Relaxed structures from a DFT study of CH2C(O)CHCC adsorbed on Ru(10-11)

They can include metastable forms and reference structures, such as a clean host or a free molecule. Learned potentials proposed many of the starting structures, and made any amorphous part.

A slab (C5H3ORu56), relaxed in rev-vdW-DF2 with the first 28 atoms held:
65
Lattice="9.7555 0 0 -4.8777 9.4871 0 0 0 22.5" pbc="T T F"
Ru 3.493 0 6
Ru 8.371 1.355 6
Ru 3.493 2.711 6
Ru -1.385 4.066 6
Ru 3.493 5.421 6
Ru -1.385 6.777 6
Ru 3.493 8.132 6
Ru 0.866 0 6.343
Ru 5.743 1.355 6.343
Ru 0.866 2.711 6.343
Ru 5.744 4.066 6.343
Ru 0.866 5.421 6.343
Ru 5.744 6.777 6.343
Ru 0.866 8.132 6.343
Ru 7.241 0 8.058
Ru 2.363 1.355 8.058
Ru 7.241 2.711 8.058
Ru 2.363 4.066 8.058
Ru -2.515 5.421 8.058
Ru 2.363 6.777 8.058
Ru -2.515 8.132 8.058
Ru 4.614 0 8.401
Ru -0.264 1.355 8.401
Ru 4.614 2.711 8.401
Ru -0.264 4.066 8.401
Ru 4.614 5.421 8.401
Ru -0.264 6.777 8.401
Ru 4.614 8.132 8.401
Ru 6.1 1.371 10.148
Ru 6.09 4.074 10.097
Ru 6.09 6.769 10.138
Ru 1.22 8.141 10.123
Ru 1.214 0.003 10.151
Ru 1.231 2.721 10.174
Ru 1.233 5.432 10.166
Ru 8.359 0.017 10.482
Ru 3.46 1.356 10.485
Ru -1.388 2.715 10.502
Ru 3.465 4.058 10.482
Ru -1.41 5.411 10.475
Ru 3.467 6.779 10.476
Ru -1.414 8.134 10.493
Ru 5.007 0.013 12.139
Ru 5.041 2.731 12.139
Ru 5.034 5.401 12.128
Ru 4.982 8.109 12.142
Ru 0.094 1.328 12.171
Ru 0.211 4.084 12.205
Ru 0.115 6.8 12.21
Ru 7.202 1.331 12.424
Ru 2.43 5.493 12.445
Ru 2.316 8.132 12.41
Ru -2.517 9.452 12.418
Ru 2.467 2.671 12.502
Ru 7.223 4.014 12.542
Ru -2.55 6.862 12.483
C -1.214 5.677 13.358
C -1.058 4.405 13.919
C -0.225 1.373 14.334
C 0.644 2.518 14.384
C 0.196 3.908 14.388
O 1.959 2.366 14.467
H 8.489 1.56 14.644
H 0.198 0.459 14.762
H 0.887 4.604 14.88

A slab (C5H3ORu56), relaxed in rev-vdW-DF2 with the first 28 atoms held:
65
Lattice="9.7555 0 0 -4.8777 9.4871 0 0 0 22.5" pbc="T T F"
Ru 3.493 0 6
Ru 8.371 1.355 6
Ru 3.493 2.711 6
Ru -1.385 4.066 6
Ru 3.493 5.421 6
Ru -1.385 6.777 6
Ru 3.493 8.132 6
Ru 0.866 0 6.343
Ru 5.743 1.355 6.343
Ru 0.866 2.711 6.343
Ru 5.744 4.066 6.343
Ru 0.866 5.421 6.343
Ru 5.744 6.777 6.343
Ru 0.866 8.132 6.343
Ru 7.241 0 8.058
Ru 2.363 1.355 8.058
Ru 7.241 2.711 8.058
Ru 2.363 4.066 8.058
Ru -2.515 5.421 8.058
Ru 2.363 6.777 8.058
Ru -2.515 8.132 8.058
Ru 4.614 0 8.401
Ru -0.264 1.355 8.401
Ru 4.614 2.711 8.401
Ru -0.264 4.066 8.401
Ru 4.614 5.421 8.401
Ru -0.264 6.777 8.401
Ru 4.614 8.132 8.401
Ru 1.225 0.005 10.135
Ru 6.081 1.356 10.145
Ru 1.212 2.719 10.148
Ru 1.224 5.432 10.133
Ru 1.224 8.13 10.121
Ru 6.11 4.066 10.169
Ru 6.109 6.791 10.153
Ru 3.466 1.368 10.481
Ru 8.341 2.704 10.492
Ru 3.502 4.09 10.495
Ru -1.434 5.407 10.488
Ru 3.504 6.78 10.483
Ru -1.409 8.142 10.465
Ru 3.482 9.48 10.489
Ru 4.97 0.005 12.135
Ru 0.127 1.363 12.143
Ru 5.012 2.69 12.137
Ru 0.148 4.069 12.127
Ru 0.129 6.786 12.111
Ru 5.047 5.393 12.224
Ru 5.045 8.122 12.257
Ru 2.356 0.037 12.426
Ru 7.204 1.321 12.412
Ru 2.335 2.711 12.419
Ru 7.321 4.011 12.518
Ru 2.342 5.371 12.461
Ru -2.38 6.825 12.513
Ru 2.314 8.213 12.459
C 3.441 6.853 13.35
C 4.729 6.813 13.862
C 5.384 5.677 14.409
O 7.334 4.355 14.514
C 6.845 5.592 14.54
C -2.084 6.735 14.701
H 4.806 4.916 14.947
H -1.042 6.553 14.975
H -2.544 7.631 15.125

A slab (C5H3ORu56), relaxed in rev-vdW-DF2 with the first 28 atoms held:
65
Lattice="9.7555 0 0 -4.8777 9.4871 0 0 0 22.5" pbc="T T F"
Ru 3.493 0 6
Ru 8.371 1.355 6
Ru 3.493 2.711 6
Ru -1.385 4.066 6
Ru 3.493 5.421 6
Ru -1.385 6.777 6
Ru 3.493 8.132 6
Ru 0.866 0 6.343
Ru 5.743 1.355 6.343
Ru 0.866 2.711 6.343
Ru 5.744 4.066 6.343
Ru 0.866 5.421 6.343
Ru 5.744 6.777 6.343
Ru 0.866 8.132 6.343
Ru 7.241 0 8.058
Ru 2.363 1.355 8.058
Ru 7.241 2.711 8.058
Ru 2.363 4.066 8.058
Ru -2.515 5.421 8.058
Ru 2.363 6.777 8.058
Ru -2.515 8.132 8.058
Ru 4.614 0 8.401
Ru -0.264 1.355 8.401
Ru 4.614 2.711 8.401
Ru -0.264 4.066 8.401
Ru 4.614 5.421 8.401
Ru -0.264 6.777 8.401
Ru 4.614 8.132 8.401
Ru 6.085 1.364 10.104
Ru 6.094 4.055 10.141
Ru 1.231 5.433 10.118
Ru 1.218 8.152 10.15
Ru 1.223 0.001 10.15
Ru 1.246 2.726 10.176
Ru 6.089 6.779 10.151
Ru 8.358 0.005 10.489
Ru 3.454 1.349 10.501
Ru 8.357 2.699 10.469
Ru 3.464 4.069 10.487
Ru -1.411 5.412 10.485
Ru 3.467 6.781 10.482
Ru -1.417 8.135 10.482
Ru 5.05 0.027 12.145
Ru 5.04 2.703 12.13
Ru 5 5.405 12.147
Ru 0.116 6.801 12.133
Ru 5.005 8.096 12.127
Ru 0.131 1.306 12.173
Ru 0.131 4.112 12.193
Ru 2.319 5.454 12.414
Ru -2.545 6.767 12.415
Ru 2.334 8.113 12.42
Ru 2.428 2.74 12.518
Ru 7.232 4.141 12.493
Ru -2.424 9.424 12.516
Ru 7.212 1.33 12.57
C -1.099 2.961 13.35
C 8.728 1.717 13.952
C 0.052 0.871 14.348
O 1.87 2.495 14.449
C 1.471 1.237 14.511
C 2.422 0.18 14.705
H 4.674 9.344 14.671
H 3.411 0.491 15.048
H -2.832 8.738 15.143

A slab (C5H3ORu56), relaxed in rev-vdW-DF2 with the first 28 atoms held:
65
Lattice="9.7555 0 0 -4.8777 9.4871 0 0 0 22.5" pbc="T T F"
Ru 3.493 0 6
Ru 8.371 1.355 6
Ru 3.493 2.711 6
Ru -1.385 4.066 6
Ru 3.493 5.421 6
Ru -1.385 6.777 6
Ru 3.493 8.132 6
Ru 0.866 0 6.343
Ru 5.743 1.355 6.343
Ru 0.866 2.711 6.343
Ru 5.744 4.066 6.343
Ru 0.866 5.421 6.343
Ru 5.744 6.777 6.343
Ru 0.866 8.132 6.343
Ru 7.241 0 8.058
Ru 2.363 1.355 8.058
Ru 7.241 2.711 8.058
Ru 2.363 4.066 8.058
Ru -2.515 5.421 8.058
Ru 2.363 6.777 8.058
Ru -2.515 8.132 8.058
Ru 4.614 0 8.401
Ru -0.264 1.355 8.401
Ru 4.614 2.711 8.401
Ru -0.264 4.066 8.401
Ru 4.614 5.421 8.401
Ru -0.264 6.777 8.401
Ru 4.614 8.132 8.401
Ru 6.093 1.35 10.138
Ru 1.232 2.727 10.125
Ru 1.221 5.438 10.113
Ru 1.203 8.128 10.08
Ru 1.221 0.012 10.159
Ru 6.103 4.069 10.158
Ru 6.098 6.777 10.164
Ru 3.47 1.363 10.476
Ru 8.346 2.699 10.498
Ru 3.48 4.102 10.511
Ru -1.401 5.42 10.474
Ru 3.473 6.763 10.525
Ru -1.425 8.131 10.462
Ru 3.462 9.477 10.476
Ru 5.006 2.685 12.135
Ru 0.177 4.085 12.123
Ru 0.178 6.784 12.114
Ru 0.139 9.483 12.121
Ru 0.131 1.376 12.223
Ru 5.047 5.396 12.232
Ru 5.041 8.114 12.225
Ru 2.415 0.026 12.43
Ru 2.333 2.68 12.421
Ru 7.271 4.044 12.425
Ru -2.433 6.806 12.421
Ru 7.241 1.414 12.489
Ru 2.288 8.156 12.506
Ru 2.359 5.405 12.576
C 8.652 0.226 13.399
C 3.746 8.427 13.915
C 4.316 6.027 14.346
C 5.329 5.015 14.421
O 3.03 5.684 14.431
C 4.684 7.465 14.361
H 4.995 4.03 14.755
H 6.309 5.32 14.809
H 5.533 7.759 14.991

A slab (C5H3ORu56), relaxed in rev-vdW-DF2 with the first 28 atoms held:
65
Lattice="9.7555 0 0 -4.8777 9.4871 0 0 0 22.5" pbc="T T F"
Ru 3.493 0 6
Ru 8.371 1.355 6
Ru 3.493 2.711 6
Ru -1.385 4.066 6
Ru 3.493 5.421 6
Ru -1.385 6.777 6
Ru 3.493 8.132 6
Ru 0.866 0 6.343
Ru 5.743 1.355 6.343
Ru 0.866 2.711 6.343
Ru 5.744 4.066 6.343
Ru 0.866 5.421 6.343
Ru 5.744 6.777 6.343
Ru 0.866 8.132 6.343
Ru 7.241 0 8.058
Ru 2.363 1.355 8.058
Ru 7.241 2.711 8.058
Ru 2.363 4.066 8.058
Ru -2.515 5.421 8.058
Ru 2.363 6.777 8.058
Ru -2.515 8.132 8.058
Ru 4.614 0 8.401
Ru -0.264 1.355 8.401
Ru 4.614 2.711 8.401
Ru -0.264 4.066 8.401
Ru 4.614 5.421 8.401
Ru -0.264 6.777 8.401
Ru 4.614 8.132 8.401
Ru 1.206 0.007 10.098
Ru 1.217 2.699 10.137
Ru 6.11 4.077 10.118
Ru 6.097 6.795 10.149
Ru 6.114 1.368 10.175
Ru 1.21 5.422 10.151
Ru 1.235 8.132 10.167
Ru 3.477 1.34 10.475
Ru 8.345 2.717 10.478
Ru 3.467 4.057 10.484
Ru -1.408 5.428 10.483
Ru 3.462 6.774 10.489
Ru -1.392 8.138 10.495
Ru 3.452 9.477 10.497
Ru 0.154 1.345 12.132
Ru 0.116 4.048 12.146
Ru 4.997 5.443 12.134
Ru 0.133 6.739 12.13
Ru 5.056 8.155 12.138
Ru 4.996 2.756 12.195
Ru 0.14 9.447 12.205
Ru 7.199 4.091 12.412
Ru 2.331 5.402 12.416
Ru -2.542 6.754 12.422
Ru 7.305 1.412 12.513
Ru 2.346 2.784 12.488
Ru 2.461 8.089 12.507
Ru -2.554 9.461 12.559
C 3.767 1.616 13.361
C 3.808 0.366 13.956
C 0.002 8.995 14.352
O 2.23 8.303 14.523
C 1.421 9.345 14.504
C 6.831 1.194 14.623
H -0.239 7.97 14.654
H 6.133 1.957 14.98
H 7.826 1.229 15.085
